Relaxed structures: F-43m TiPtGe(100) on I-4 ZnGa2Te4(001)

4 cells of TiPtGe(100) on 2 of ZnGa2Te4(001), with [010] along [100]; the film is strained by +0.7% and +0.7% in the plane and −0.7% along its normal. The learned potential PET-MAD placed the film on the substrate, for up to three pairs of terminations. DFT then relaxed up to 6 Å on each side of the interface, with the rest of the substrate held and the rest of the film rigid, and the same atoms of each slab alone.

The interface (16 Ga, 32 Ge, 32 Pt, 32 Te, 32 Ti and 8 Zn atoms), relaxed in r2SCAN+rVV10:
152
Lattice="5.9775 0 0 0 11.9549 0 0 0 60.48" pbc="T T F"
Ga 2.895 11.887 6.594
Te 1.328 1.666 8.37
Te 4.006 4.975 8.435
Te 1.985 6.967 8.432
Te 4.63 10.312 8.36
Ga 5.97 0.007 9.905
Zn 2.878 2.99 10.007
Ga 0.003 5.982 10.025
Zn 3.096 8.971 10
Te 4.394 1.435 11.514
Te 1.575 10.527 11.507
Te 1.542 4.595 11.636
Te 4.434 7.367 11.629
Ga 0 2.989 12.974
Ga 0 8.966 12.974
Te 1.596 1.409 14.353
Te 4.381 4.569 14.353
Te 1.596 7.386 14.353
Te 4.381 10.546 14.353
Zn 0 0 15.93
Ga 2.989 2.989 15.93
Zn 0 5.978 15.93
Ga 2.989 8.966 15.93
Te 4.569 1.596 17.507
Te 1.409 4.381 17.507
Te 4.569 7.574 17.507
Te 1.409 10.359 17.507
Ga 2.989 0 18.886
Ga 2.989 5.978 18.886
Te 1.393 1.58 20.264
Te 4.585 4.397 20.264
Te 1.393 7.558 20.264
Te 4.585 10.375 20.264
Ga 0 0 21.841
Zn 2.989 2.989 21.841
Ga 0 5.978 21.841
Zn 2.989 8.966 21.841
Te 4.397 1.393 23.419
Te 1.58 4.585 23.419
Te 4.397 7.37 23.419
Te 1.58 10.562 23.419
Ga 0 2.989 24.797
Ga 0 8.966 24.797
Te 1.592 1.418 26.18
Te 4.35 4.544 26.182
Te 1.627 7.41 26.182
Te 4.385 10.535 26.18
Zn 0.001 5.976 27.65
Zn 0 -0.001 27.746
Ga 3.068 2.897 27.803
Ga 2.91 9.056 27.804
Te 1.425 4.42 29.254
Te 4.551 7.53 29.254
Te 4.39 1.308 29.363
Te 1.586 10.643 29.363
Ga 2.989 5.975 30.799
Pt 5.919 2.877 30.955
Pt 0.059 9.072 30.956
Ti 4.332 1.327 32.229
Ge 1.541 1.401 32.222
Ge 4.465 4.435 32.243
Ge 1.512 7.514 32.243
Ge 4.436 10.548 32.222
Ti 1.647 10.623 32.228
Ti 1.439 4.38 32.297
Ti 4.539 7.569 32.298
Pt 0 5.974 33.718
Pt 2.974 2.976 33.756
Pt 3.004 8.973 33.756
Pt 0 11.952 33.764
Ti 1.494 1.48 35.209
Ge 4.483 1.488 35.199
Ge 1.493 4.484 35.211
Ti 4.48 4.477 35.196
Ti 1.497 7.471 35.196
Ge 4.484 7.465 35.211
Ge 1.494 10.46 35.199
Ti 4.484 10.469 35.209
Pt 0 2.985 36.671
Pt 2.989 5.974 36.671
Pt 0 8.962 36.671
Pt 2.989 11.951 36.671
Ge 1.493 1.493 38.143
Ti 4.483 1.491 38.145
Ti 1.495 4.48 38.145
Ge 4.482 4.481 38.143
Ge 1.493 7.47 38.143
Ti 4.483 7.469 38.145
Ti 1.495 10.457 38.145
Ge 4.482 10.459 38.143
Pt 2.989 2.985 39.619
Pt 0 5.974 39.619
Pt 2.989 8.962 39.619
Pt 0 11.951 39.619
Ti 1.495 1.491 41.093
Ge 4.482 1.493 41.092
Ge 1.493 4.481 41.092
Ti 4.483 4.48 41.093
Ti 1.495 7.469 41.093
Ge 4.482 7.47 41.092
Ge 1.493 10.459 41.092
Ti 4.483 10.457 41.093
Pt 0 2.985 42.567
Pt 2.989 5.974 42.567
Pt 0 8.962 42.567
Pt 2.989 11.951 42.567
Ge 1.493 1.493 44.04
Ti 4.483 1.491 44.041
Ti 1.495 4.48 44.041
Ge 4.482 4.481 44.04
Ge 1.493 7.47 44.04
Ti 4.483 7.469 44.041
Ti 1.495 10.457 44.041
Ge 4.482 10.459 44.04
Pt 2.989 2.985 45.515
Pt 0 5.974 45.515
Pt 2.989 8.962 45.515
Pt 0 11.951 45.515
Ti 1.495 1.491 46.989
Ge 4.482 1.493 46.988
Ge 1.493 4.481 46.988
Ti 4.483 4.48 46.989
Ti 1.495 7.469 46.989
Ge 4.482 7.47 46.988
Ge 1.493 10.459 46.988
Ti 4.483 10.457 46.989
Pt 0 2.985 48.463
Pt 2.989 5.974 48.463
Pt 0 8.962 48.463
Pt 2.989 11.951 48.463
Ge 1.498 1.493 49.911
Ti 4.491 1.496 49.938
Ti 1.492 4.474 49.94
Ge 4.485 4.484 49.911
Ge 1.498 7.471 49.911
Ti 4.491 7.473 49.938
Ti 1.492 10.451 49.94
Ge 4.485 10.461 49.911
Pt 2.992 2.985 51.371
Pt 0.003 5.975 51.37
Pt 2.992 8.962 51.371
Pt 0.003 11.953 51.37
Ti 1.359 1.632 52.826
Ti 4.622 4.347 52.823
Ti 1.359 7.609 52.826
Ti 4.622 10.324 52.823
Ge 4.577 1.586 52.927
Ge 1.409 4.394 52.929
Ge 4.577 7.564 52.927
Ge 1.409 10.371 52.929
Pt 2.993 0.003 53.902
Pt 2.993 5.981 53.902

The strained slab of F-43m TiPtGe(100) alone (32 Ge, 32 Pt and 32 Ti atoms), relaxed in r2SCAN+rVV10:
96
Lattice="5.9775 0 0 0 11.9549 0 0 0 35.84" pbc="T T F"
Pt 5.976 2.984 6.53
Pt 5.976 8.963 6.53
Ge 1.599 1.383 7.552
Ti 4.372 1.383 7.647
Ti 1.599 4.587 7.647
Ge 4.374 4.585 7.552
Ge 1.599 7.361 7.552
Ti 4.373 7.361 7.647
Ti 1.6 10.565 7.647
Ge 4.375 10.563 7.552
Pt 2.986 2.985 9.122
Pt 5.975 5.973 9.123
Pt 2.986 8.962 9.122
Pt 5.975 11.951 9.123
Ti 1.495 1.487 10.554
Ge 4.479 1.488 10.566
Ge 1.493 4.481 10.566
Ti 4.476 4.483 10.555
Ti 1.495 7.465 10.554
Ge 4.479 7.466 10.566
Ge 1.494 10.458 10.566
Ti 4.476 10.46 10.555
Pt 5.974 2.985 12.024
Pt 2.986 5.974 12.024
Pt 5.974 8.963 12.024
Pt 2.986 11.951 12.024
Ge 1.49 1.493 13.496
Ti 4.48 1.492 13.497
Ti 1.491 4.48 13.497
Ge 4.479 4.482 13.496
Ge 1.49 7.47 13.496
Ti 4.48 7.469 13.497
Ti 1.491 10.458 13.497
Ge 4.479 10.459 13.496
Pt 2.986 2.985 14.972
Pt 5.974 5.974 14.972
Pt 2.986 8.963 14.972
Pt 5.974 11.951 14.972
Ti 1.491 1.492 16.446
Ge 4.479 1.493 16.444
Ge 1.49 4.482 16.444
Ti 4.48 4.48 16.446
Ti 1.491 7.469 16.446
Ge 4.479 7.47 16.444
Ge 1.49 10.459 16.444
Ti 4.48 10.458 16.446
Pt 5.974 2.985 17.92
Pt 2.986 5.974 17.92
Pt 5.974 8.963 17.92
Pt 2.986 11.951 17.92
Ge 1.49 1.493 19.392
Ti 4.48 1.492 19.394
Ti 1.491 4.48 19.394
Ge 4.479 4.482 19.392
Ge 1.49 7.47 19.392
Ti 4.48 7.469 19.394
Ti 1.491 10.458 19.394
Ge 4.479 10.459 19.392
Pt 2.986 2.985 20.868
Pt 5.974 5.974 20.868
Pt 2.986 8.963 20.868
Pt 5.974 11.951 20.868
Ti 1.491 1.492 22.342
Ge 4.479 1.493 22.341
Ge 1.49 4.482 22.341
Ti 4.48 4.48 22.342
Ti 1.491 7.469 22.342
Ge 4.479 7.47 22.341
Ge 1.49 10.459 22.341
Ti 4.48 10.458 22.342
Pt 5.974 2.985 23.816
Pt 2.986 5.974 23.816
Pt 5.974 8.963 23.816
Pt 2.986 11.951 23.816
Ge 1.495 1.493 25.264
Ti 4.487 1.496 25.291
Ti 1.488 4.474 25.293
Ge 4.481 4.484 25.263
Ge 1.495 7.471 25.264
Ti 4.487 7.474 25.291
Ti 1.488 10.451 25.293
Ge 4.481 10.461 25.263
Pt 2.988 2.985 26.724
Pt 0 5.976 26.723
Pt 2.988 8.963 26.724
Pt 0 11.953 26.723
Ti 1.355 1.632 28.178
Ti 4.619 4.347 28.176
Ti 1.355 7.609 28.178
Ti 4.619 10.324 28.176
Ge 4.574 1.587 28.28
Ge 1.405 4.394 28.282
Ge 4.574 7.564 28.28
Ge 1.405 10.372 28.282
Pt 2.99 0.003 29.255
Pt 2.99 5.981 29.255
